Computed properties of HfV2Te4 (Cm)

This crystal was modelled from ZrV2Se4 (Cm; itself a constructed crystal) by replacing Se by Te, then replacing Zr by Hf.

How was it computed?
VASP relaxed the cell in r2SCAN, with PBE PAW potentials (V_sv, Te, Hf_pv), a 500 eV cutoff, Gaussian smearing of 0.1 eV. That geometry also served for the hybrid HSE06 (VASP). A copy was also relaxed with PBEsol (VASP).

Computing times, on virtual CPUs of a shared Intel Xeon server
Method | k-points | One run
r2SCAN (VASP) | 9×6×9 | not given
r2SCAN (GPAW) | 9×6×9 | 40 min on 8 CPUs
PBEsol (VASP) | 9×6×9 | not given
MVS (VASP) | 9×6×9 | not given
HSE06 (VASP) | 5×3×5 | not given
PBEsol+DMFT (w2dynamics) | 8×6×8 | not given
One run is the wall time to compute the 7-atom cell from scratch, at fixed geometry with those k-points, plus any analysis of its bands, orbitals and charges, which differs between methods. DMFT's k-points and times are for primitive cells, which can have fewer atoms, and one run covers its bands and all the iterations of its loop.

Spin-orbit coupling is left out of the properties listed below, though the crystal holds Te. Bulk HfV2Te4 was computed with one antiparallel order, which can lower its symmetry. At its relaxed geometry under PBEsol, the parallel order ends about 45 meV per magnetic atom higher, and no other order was tried. That test may not hold for r2SCAN, which finds much larger moments.

What does the calculation predict?
Property | r2SCAN | HSE06 | PBEsol
Band gap (eV) | 0.12 | 0.30 | 0.00
Formation energy (eV/atom) | −0.772 | n/a | −0.475
Volume per atom (Å³) | 26.08 | n/a | 23.83

Dynamical mean-field theory (PBEsol+DMFT in w2dynamics; U = 4.9 eV and J = 0.64 eV on V d; a static U of 2 eV on Te p) describes the paramagnet at 600 K. Such results depend on U and J, and a gap is typically 0.6 eV off. The paramagnet is an insulator, whose states are 63% V d just below the gap and 55% just above. It has a gap of about 0.4 eV and unscreened d moments of up to 3.0 μB.

What is known of its stability?
At 0 K, the machine-learned potential MACE-MPA-0 finds no imaginary vibration in a supercell of 28 atoms.

Where are the atoms?
{"space_group": "Cm (No. 8)", "abc_angstrom": [14.546, 4.045, 7.006], "angles": [90, 117.65, 90], "sites": [["V", "2a", 0.2545, 0, 0.2844], ["V", "2a", 0.5075, 0, 0.574], ["Te", "2a", 0.1409, 0, 0.8321], ["Te", "2a", 0.3646, 0, 0.7354], ["Te", "2a", 0.6232, 0, 0.325], ["Te", "2a", 0.8881, 0, 0.2659], ["Hf", "2a", 0.002, 0, 0]]}